Relaxed crystal structures

BaLaAgSe3 (Cmcm), relaxed in r2SCAN+rVV10:
{"group": "Cmcm", "cell": {"a": 4.374, "b": 14.168, "c": 11.08}, "sites": [["Ag", "4c", 0, 0.4713, 0.25], ["Ba", "4c", 0, 0.7497, 0.25], ["La", "4a", 0, 0, 0], ["Se", "4c", 0, 0.0813, 0.25], ["Se", "8f", 0, 0.3591, 0.0605]]}
